Relaxed surfaces of SiAl2Co3 (P-3m1)

Miller indices refer to the conventional cell with roughly a = 4.0 Å, c = 4.9 Å. A slab's termination, or an adsorbate's site, needn't be the most stable one. Unless it was free, the lattice is the bulk crystal's, which may come from another functional.

A (10-12) slab (12 Al, 18 Co and 6 Si atoms, net moment 9.8 μB), relaxed in r2SCAN:
36
Lattice="3.9571 0 0 0 8.3998 0 0 0 24.0031" pbc="T T F"
Al 1.979 2.825 6.919
Al 1.979 0.015 6.972
Co 0 6.917 7.046
Co 0 1.46 7.111
Co 0 4.244 7.138
Si 1.979 5.592 7.138
Si 0 2.804 9.001
Co 1.979 4.156 9.034
Al 0 8.398 8.969
Co 1.979 1.435 9.087
Al 0 5.621 9.06
Co 1.979 7.032 9.073
Si 1.979 0.015 11.012
Co 0 1.382 10.965
Al 1.979 2.818 11.036
Co 0 4.208 11.014
Al 1.979 5.598 11.004
Co 0 7.041 11.047
Al 0 0.027 12.999
Co 1.979 1.417 12.989
Al 0 2.808 12.967
Co 1.979 4.243 13.038
Si 0 5.611 12.991
Co 1.979 6.984 12.956
Al 1.979 0.005 14.943
Co 0 4.191 14.916
Co 0 6.994 14.93
Co 0 1.47 14.969
Si 1.979 2.822 15.002
Al 1.979 5.627 15.034
Si 0 0.034 16.865
Co 1.979 1.382 16.865
Co 1.979 4.166 16.892
Al 0 5.611 17.031
Co 1.979 7.109 16.957
Al 0 2.801 17.084

A (11-20) slab (12 Al, 18 Co and 6 Si atoms, net moment 10.5 μB), relaxed in r2SCAN:
36
Lattice="4.856 0 0 0 6.8539 0 0 0 23.9128" pbc="T T F"
Al 3.217 2.308 6.927
Al 1.639 4.546 6.927
Co 2.428 0 6.98
Si 0 0 7.092
Co 0.756 2.241 7.07
Co 4.1 4.613 7.07
Al 1.648 1.136 8.97
Co 4.088 1.153 9.038
Si 0 3.427 8.953
Co 2.428 3.427 8.999
Co 0.768 5.701 9.038
Al 3.208 5.718 8.97
Si 0 0 10.973
Co 2.428 0 10.96
Co 0.765 2.289 10.969
Al 3.214 2.29 10.975
Al 1.642 4.564 10.975
Co 4.091 4.565 10.969
Al 1.642 1.137 12.938
Co 4.091 1.138 12.944
Si 0 3.427 12.94
Co 0.765 5.716 12.944
Al 3.214 5.717 12.938
Co 2.428 3.427 12.953
Co 2.428 0 14.914
Co 0.768 2.274 14.875
Al 3.208 2.291 14.943
Al 1.648 4.563 14.943
Co 4.088 4.58 14.875
Si 0 0 14.96
Co 4.1 1.186 16.842
Si 0 3.427 16.821
Co 0.756 5.668 16.842
Co 2.428 3.427 16.933
Al 1.639 1.119 16.986
Al 3.217 5.735 16.986

A (10-13) slab (14 Al, 21 Co and 7 Si atoms, net moment 9.4 μB), relaxed in r2SCAN with the first 16 atoms held:
42
Lattice="3.9571 0 0 1.9786 11.37 0 0 0 23.9604" pbc="T T F"
Si 1.979 7.247 10.138
Co 3.957 8.605 10.339
Al 1.979 10.012 10.644
Co 1.979 0.012 10.87
Al 3.957 1.382 11.096
Co 1.979 2.79 11.401
Si 3.957 4.148 11.602
Co 1.979 5.506 11.803
Al 3.957 6.914 12.108
Co 1.979 8.284 12.334
Al 3.957 9.654 12.559
Co 1.979 11.061 12.864
Si 1.979 1.049 13.066
Co 3.957 2.408 13.267
Al 1.979 3.815 13.572
Co 3.957 5.185 13.797
Co 1.979 0.777 7.109
Si 3.957 2.111 7.301
Co 1.979 3.384 7.45
Al 3.957 4.861 7.63
Co 1.979 6.265 8.017
Al 3.957 7.639 8.04
Co 1.979 8.973 8.536
Si 3.957 10.317 8.674
Co 3.957 0.274 8.801
Al 1.979 1.76 9.236
Co 3.957 3.135 9.461
Al 1.979 4.506 9.596
Co 3.957 5.905 9.955
Al 1.979 6.543 14.007
Co 3.957 7.987 14.277
Si 1.979 9.311 14.531
Co 3.957 10.667 14.7
Al 3.957 0.736 15.148
Co 1.979 2.059 15.148
Al 3.957 3.415 15.625
Co 1.979 4.912 15.762
Si 3.957 6.227 15.952
Co 1.979 7.546 16.121
Co 1.979 10.225 16.602
Al 3.957 8.881 16.655
Al 1.979 0.311 16.916

A (10-10) slab (12 Al, 18 Co and 6 Si atoms, net moment 11.5 μB), relaxed in r2SCAN:
36
Lattice="4.856 0 0 0 7.9142 0 0 0 24.3009" pbc="T T F"
Co 2.46 0.003 7.009
Si 0.017 0.001 7.187
Al 1.648 2.004 8.091
Al 1.642 5.91 8.083
Co 4.11 1.933 8.226
Co 4.107 5.981 8.221
Al 3.209 3.956 9.217
Al 3.199 0 9.31
Co 0.748 3.954 9.308
Co 0.766 0.002 9.406
Co 2.414 1.988 10.444
Si 4.849 1.981 10.444
Co 2.406 5.925 10.425
Si 4.844 5.932 10.433
Al 1.648 0.003 11.613
Co 4.085 0.009 11.609
Co 4.079 3.949 11.571
Al 1.633 3.954 11.56
Co 0.777 1.987 12.73
Al 3.223 1.981 12.74
Co 0.771 5.926 12.692
Al 3.208 5.933 12.687
Si 0.012 0.004 13.868
Co 2.45 0.011 13.875
Co 2.442 3.948 13.857
Si 0.007 3.955 13.857
Co 4.09 5.934 14.895
Co 4.108 1.982 14.993
Al 1.657 5.935 14.991
Al 1.647 1.98 15.083
Co 0.746 4.002 16.075
Co 0.749 7.869 16.08
Al 3.214 0.026 16.218
Al 3.208 3.932 16.21
Si 4.839 5.934 17.114
Co 2.396 5.933 17.292
